Relaxed structures: Pm-3m RuAl(100) on Pm-3m ErMg(100)

8 cells of RuAl(100) on 5 of ErMg(100), with [01-1] along [012]; the film is strained by −0.5% and −0.5% in the plane and +0.7% along its normal. The learned potential PET-MAD placed the film on the substrate, for up to three pairs of terminations. DFT then relaxed up to 6 Å on each side of the interface, with the rest of the substrate held and the rest of the film rigid, and the same atoms of each slab alone.

The interface (32 Al, 20 Er, 20 Mg and 32 Ru atoms), relaxed in r2SCAN+rVV10:
104
Lattice="3.7485 7.497 0 -7.497 3.7485 0 0 0 40.32" pbc="T T F"
Mg -1.874 1.875 7.272
Mg -5.623 5.623 7.272
Mg -1.874 5.623 7.272
Mg 1.874 5.623 7.272
Mg -1.874 9.372 7.272
Er -0.002 0 9.257
Er -3.75 3.749 9.257
Er -0.002 3.749 9.257
Er -3.75 7.497 9.257
Er -0.002 7.497 9.257
Mg -1.873 1.874 11.198
Mg -5.621 5.622 11.198
Mg -1.873 5.622 11.198
Mg 1.876 5.622 11.198
Mg -1.873 9.371 11.198
Er 0 0 13.102
Er -3.748 3.748 13.102
Er 0 3.748 13.102
Er -3.748 7.497 13.102
Er 0 7.497 13.102
Mg -1.874 1.874 14.976
Mg -5.623 5.623 14.976
Mg -1.874 5.623 14.976
Mg 1.874 5.623 14.976
Mg -1.874 9.371 14.976
Er -7.474 3.759 16.744
Er -0.004 3.687 16.794
Er -0.012 7.623 16.829
Er -3.731 3.761 16.937
Er -3.772 7.406 16.885
Mg 1.81 5.659 18.495
Mg -1.692 5.679 18.745
Mg -2.01 9.426 18.79
Mg -1.645 1.827 18.925
Mg -5.887 5.394 19.152
Er -3.411 3.826 20.842
Er -3.619 7.149 20.908
Er -0.298 7.826 20.924
Er 0.253 4.377 20.962
Er 3.296 6.69 20.995
Ru -1.623 5.925 22.49
Ru -2.351 9.015 22.55
Ru 0.421 0.886 22.731
Ru -0.984 2.885 22.734
Ru -4.641 5.169 22.747
Ru 1.274 6.905 22.751
Ru -5.318 8.011 22.758
Ru -3.416 2.264 22.893
Al 0.151 5.037 24.124
Al -3.393 7.019 24.092
Al -4.246 9.893 24.126
Al -2.614 4.298 24.212
Al -0.702 7.808 24.155
Al -5.359 3.275 24.284
Al -1.609 1.208 24.402
Al 1.216 2.457 24.396
Ru -3.489 2.299 25.681
Ru -0.735 3.258 25.692
Ru -7.196 4.197 25.733
Ru -4.407 5.164 25.716
Ru -1.599 6.066 25.692
Ru 1.187 6.895 25.717
Ru -5.306 8.031 25.682
Ru -2.54 8.85 25.666
Al -1.613 1.363 27.214
Al -5.341 3.244 27.21
Al -2.558 4.186 27.215
Al 0.252 5.09 27.23
Al -6.298 6.096 27.208
Al -3.474 7.01 27.217
Al -0.667 7.939 27.209
Al -4.386 9.826 27.234
Ru -3.479 2.313 28.693
Ru -0.668 3.25 28.693
Ru -7.228 4.188 28.693
Ru -4.417 5.125 28.693
Ru -1.605 6.062 28.693
Ru 1.206 6.999 28.693
Ru -5.354 7.936 28.693
Ru -2.542 8.873 28.693
Al -1.605 1.377 30.15
Al -5.354 3.251 30.15
Al -2.542 4.188 30.15
Al 0.269 5.125 30.15
Al -6.291 6.062 30.15
Al -3.479 7 30.15
Al -0.668 7.937 30.15
Al -4.417 9.811 30.15
Ru -3.48 2.313 31.706
Ru -0.668 3.25 31.706
Ru -7.228 4.188 31.706
Ru -4.417 5.125 31.706
Ru -1.605 6.062 31.706
Ru 1.206 6.999 31.706
Ru -5.354 7.936 31.706
Ru -2.543 8.873 31.706
Al -1.606 1.379 32.986
Al -5.354 3.253 32.986
Al -2.543 4.191 32.986
Al 0.269 5.128 32.986
Al -6.291 6.065 32.986
Al -3.48 7.002 32.986
Al -0.668 7.939 32.986
Al -4.417 9.813 32.986

The strained slab of Pm-3m RuAl(100) alone (32 Al and 32 Ru atoms), relaxed in r2SCAN+rVV10:
64
Lattice="3.7485 7.497 0 -7.497 3.7485 0 0 0 24" pbc="T T F"
Ru -0.008 0.575 6.918
Ru -3.756 2.449 6.918
Ru -0.391 3.111 6.918
Ru 1.866 4.323 6.918
Ru -4.139 4.985 6.918
Ru -1.882 6.197 6.918
Ru 1.483 6.86 6.918
Ru -2.265 8.734 6.918
Al -1.727 1.435 8.407
Al -5.476 3.309 8.406
Al -2.421 4.125 8.407
Al 0.147 5.184 8.407
Al -6.17 5.999 8.407
Al -3.601 7.058 8.406
Al -0.547 7.873 8.407
Al -4.296 9.748 8.407
Ru 0.22 0.461 9.826
Ru -3.529 2.336 9.826
Ru -0.62 3.224 9.826
Ru 2.094 4.21 9.826
Ru -4.369 5.098 9.826
Ru -1.654 6.084 9.826
Ru 1.254 6.973 9.826
Ru -2.494 8.847 9.826
Al -1.629 1.386 11.338
Al -5.378 3.26 11.338
Al -2.519 4.174 11.338
Al 0.245 5.134 11.338
Al -6.268 6.048 11.338
Al -3.503 7.009 11.338
Al -0.645 7.923 11.338
Al -4.394 9.797 11.338
Ru -3.48 2.311 12.806
Ru -0.668 3.248 12.806
Ru -7.228 4.186 12.806
Ru -4.417 5.123 12.806
Ru -1.606 6.06 12.806
Ru 1.206 6.997 12.806
Ru -5.354 7.934 12.806
Ru -2.543 8.871 12.806
Al -1.606 1.375 14.264
Al -5.354 3.249 14.264
Al -2.543 4.186 14.264
Al 0.269 5.123 14.264
Al -6.291 6.06 14.264
Al -3.48 6.998 14.264
Al -0.668 7.935 14.264
Al -4.417 9.809 14.264
Ru -3.48 2.311 15.819
Ru -0.669 3.248 15.819
Ru -7.229 4.186 15.819
Ru -4.417 5.123 15.819
Ru -1.606 6.06 15.819
Ru 1.205 6.997 15.819
Ru -5.354 7.934 15.819
Ru -2.543 8.871 15.819
Al -1.606 1.377 17.099
Al -5.355 3.251 17.099
Al -2.543 4.189 17.099
Al 0.268 5.126 17.099
Al -6.292 6.063 17.099
Al -3.48 7 17.099
Al -0.669 7.937 17.099
Al -4.418 9.811 17.099

The interface (32 Al, 20 Er, 20 Mg and 32 Ru atoms), relaxed in r2SCAN+rVV10:
104
Lattice="3.7485 7.497 0 -7.497 3.7485 0 0 0 38.4" pbc="T T F"
Er -0.003 0.002 6.729
Er -3.752 3.751 6.729
Er -0.003 3.751 6.729
Er -3.752 7.499 6.729
Er -0.003 7.499 6.729
Mg -1.875 1.878 8.598
Mg -5.623 5.626 8.598
Mg -1.875 5.626 8.598
Mg 1.873 5.626 8.598
Mg -1.875 9.375 8.598
Er -3.754 3.75 10.525
Er -0.006 3.75 10.525
Er -3.754 7.499 10.525
Er -0.006 7.499 10.525
Er 3.743 7.499 10.525
Mg -1.874 1.874 12.457
Mg -5.623 5.623 12.457
Mg -1.874 5.623 12.457
Mg 1.874 5.623 12.457
Mg -1.874 9.371 12.457
Er 0 0 14.332
Er -3.748 3.748 14.332
Er 0 3.748 14.332
Er -3.748 7.497 14.332
Er 0 7.497 14.332
Mg 1.854 5.635 16.45
Mg -1.774 5.872 16.533
Mg -1.964 9.227 16.486
Mg -2.656 1.813 16.74
Mg -4.879 5.603 16.77
Er 0.018 0.39 17.435
Er -0.089 3.375 17.454
Er -0.509 7.918 19.536
Er -2.567 4.133 19.572
Er -3.589 7.126 19.566
Mg -5.451 3.223 19.653
Mg -1.487 1.402 19.846
Mg 0.417 5.112 19.828
Mg 2.986 6.135 19.809
Mg -6.265 5.929 19.855
Ru -3.498 2.313 21.401
Ru -0.611 3.275 21.409
Ru -1.56 6.058 21.355
Ru -2.533 8.899 21.376
Ru -7.202 4.114 21.48
Ru -4.396 5.047 21.454
Ru 1.235 7.033 21.511
Ru -5.337 7.904 21.467
Al -1.55 1.428 22.924
Al -2.474 4.175 22.892
Al 0.27 5.106 22.936
Al -6.296 6.021 22.936
Al -3.417 6.986 22.863
Al -0.698 7.935 22.891
Al -5.356 3.206 22.974
Al -4.374 9.776 22.963
Ru -3.453 2.3 24.419
Ru -7.212 4.172 24.446
Ru -4.368 5.117 24.387
Ru -1.592 6.055 24.432
Ru 1.211 7.002 24.381
Ru -5.317 7.905 24.41
Ru -0.645 3.25 24.45
Ru -2.52 8.831 24.454
Al -1.586 1.356 25.936
Al -5.327 3.244 25.93
Al -2.526 4.173 25.939
Al 0.309 5.123 25.932
Al -6.257 6.043 25.933
Al -3.467 6.976 25.947
Al -0.632 7.921 25.94
Al -4.411 9.797 25.93
Ru -3.456 2.299 27.415
Ru -0.644 3.236 27.415
Ru -7.204 4.173 27.415
Ru -4.393 5.111 27.415
Ru -1.581 6.048 27.415
Ru 1.23 6.985 27.415
Ru -5.33 7.922 27.415
Ru -2.519 8.859 27.415
Al -1.581 1.363 28.872
Al -5.33 3.237 28.872
Al -2.519 4.174 28.872
Al 0.293 5.111 28.872
Al -6.267 6.048 28.872
Al -3.456 6.986 28.872
Al -0.644 7.923 28.872
Al -4.393 9.797 28.872
Ru -3.456 2.299 30.428
Ru -0.645 3.236 30.428
Ru -7.204 4.173 30.428
Ru -4.393 5.111 30.428
Ru -1.582 6.048 30.428
Ru 1.23 6.985 30.428
Ru -5.33 7.922 30.428
Ru -2.519 8.859 30.428
Al -1.582 1.365 31.707
Al -5.33 3.239 31.707
Al -2.519 4.176 31.707
Al 0.292 5.114 31.707
Al -6.268 6.051 31.707
Al -3.456 6.988 31.707
Al -0.645 7.925 31.707
Al -4.393 9.799 31.707
